Relaxed structures: LiO2

In LiO2, every O atom was replaced by S or Se. Each began in the structure of LiO2, and the atoms and the lattice relaxed within its symmetry.

LiO2 (P21/c), relaxed in HSE06 (our DFT code):
{"group": "P2_1/c", "cell": {"a": 4.538, "b": 4.758, "c": 6.601, "beta": 123.11}, "sites": [["Li", "4e", 0.2182, 0.1396, 0.2274], ["O", "4e", 0.054, 0.7122, 0.1282], ["O", "4e", 0.303, 0.5314, 0.1839]]}

LiO2 (P21/c), relaxed in WC (SIESTA) (doubtful: it relaxed to a cell whose proportions differ from the given one's by over 8%):
{"group": "P2_1/c", "cell": {"a": 4.7, "b": 4.778, "c": 6.18, "beta": 124.17}, "sites": [["Li", "4e", 0.2253, 0.1378, 0.2538], ["O", "4e", 0.0875, 0.7218, 0.139], ["O", "4e", 0.3182, 0.5242, 0.1858]]}

LiS2 (P21/c), unstable to distortion according to a learned potential, relaxed in HSE06 (our DFT code):
{"group": "P2_1/c", "cell": {"a": 5.927, "b": 6.131, "c": 8.748, "beta": 129.61}, "sites": [["Li", "4e", 0.206, 0.1255, 0.2198], ["S", "4e", 0.0243, 0.7112, 0.132], ["S", "4e", 0.3422, 0.5043, 0.2203]]}

LiS2 (P21/c), unstable to distortion according to a learned potential, relaxed in PBEsol (our DFT code):
{"group": "P2_1/c", "cell": {"a": 5.935, "b": 6.061, "c": 8.567, "beta": 131.91}, "sites": [["Li", "4e", 0.2071, 0.1233, 0.2225], ["S", "4e", 0.0289, 0.7141, 0.1368], ["S", "4e", 0.3591, 0.5035, 0.2354]]}

LiS2 (P21/c), unstable to distortion according to a learned potential, relaxed in r2SCAN (our DFT code):
{"group": "P2_1/c", "cell": {"a": 5.986, "b": 6.155, "c": 8.514, "beta": 129.97}, "sites": [["Li", "4e", 0.2085, 0.1268, 0.2211], ["S", "4e", 0.0389, 0.7149, 0.1422], ["S", "4e", 0.3501, 0.5053, 0.2261]]}

LiS2 (P21/c), unstable to distortion according to a learned potential, relaxed in rMS-RPBEl (VASP):
{"group": "P2_1/c", "cell": {"a": 5.979, "b": 6.285, "c": 9.001, "beta": 127.46}, "sites": [["Li", "4e", 0.2079, 0.1319, 0.2238], ["S", "4e", 0.0256, 0.7131, 0.1275], ["S", "4e", 0.3328, 0.5075, 0.2085]]}

LiS2 (P21/c), unstable to distortion according to a learned potential, relaxed in WC (SIESTA):
{"group": "P2_1/c", "cell": {"a": 6.008, "b": 6.103, "c": 8.616, "beta": 133.42}, "sites": [["Li", "4e", 0.247, 0.1213, 0.2278], ["S", "4e", 0.1259, 0.5029, 0.2489], ["S", "4e", 0.2458, 0.7132, 0.1358]]}

LiSe2 (P21/c), unstable to distortion according to a learned potential, relaxed in HSE06 (our DFT code):
{"group": "P2_1/c", "cell": {"a": 6.304, "b": 6.536, "c": 9.298, "beta": 130.2}, "sites": [["Li", "4e", 0.2024, 0.1265, 0.2177], ["Se", "4e", 0.013, 0.721, 0.1303], ["Se", "4e", 0.3597, 0.001, 0.7309]]}

LiSe2 (P21/c), unstable to distortion according to a learned potential, relaxed in PBEsol (our DFT code):
{"group": "P2_1/c", "cell": {"a": 6.282, "b": 6.41, "c": 9.187, "beta": 132.51}, "sites": [["Li", "4e", 0.2337, 0.1187, 0.2191], ["Se", "4e", 0.1335, 0.0002, 0.7548], ["Se", "4e", 0.2531, 0.7217, 0.1238]]}

LiSe2 (P21/c), unstable to distortion according to a learned potential, relaxed in r2SCAN (our DFT code):
{"group": "P2_1/c", "cell": {"a": 6.364, "b": 6.567, "c": 9.055, "beta": 130.25}, "sites": [["Li", "4e", 0.2052, 0.1282, 0.2189], ["Se", "4e", 0.0285, 0.7247, 0.1408], ["Se", "4e", 0.3659, 0.0009, 0.7342]]}

LiSe2 (P21/c), unstable to distortion according to a learned potential, relaxed in WC (SIESTA):
{"group": "P2_1/c", "cell": {"a": 6.358, "b": 6.467, "c": 9.048, "beta": 132.0}, "sites": [["Li", "4e", 0.2362, 0.1087, 0.222], ["Se", "4e", 0.1632, 0.0035, 0.7747], ["Se", "4e", 0.2572, 0.7203, 0.1188]]}
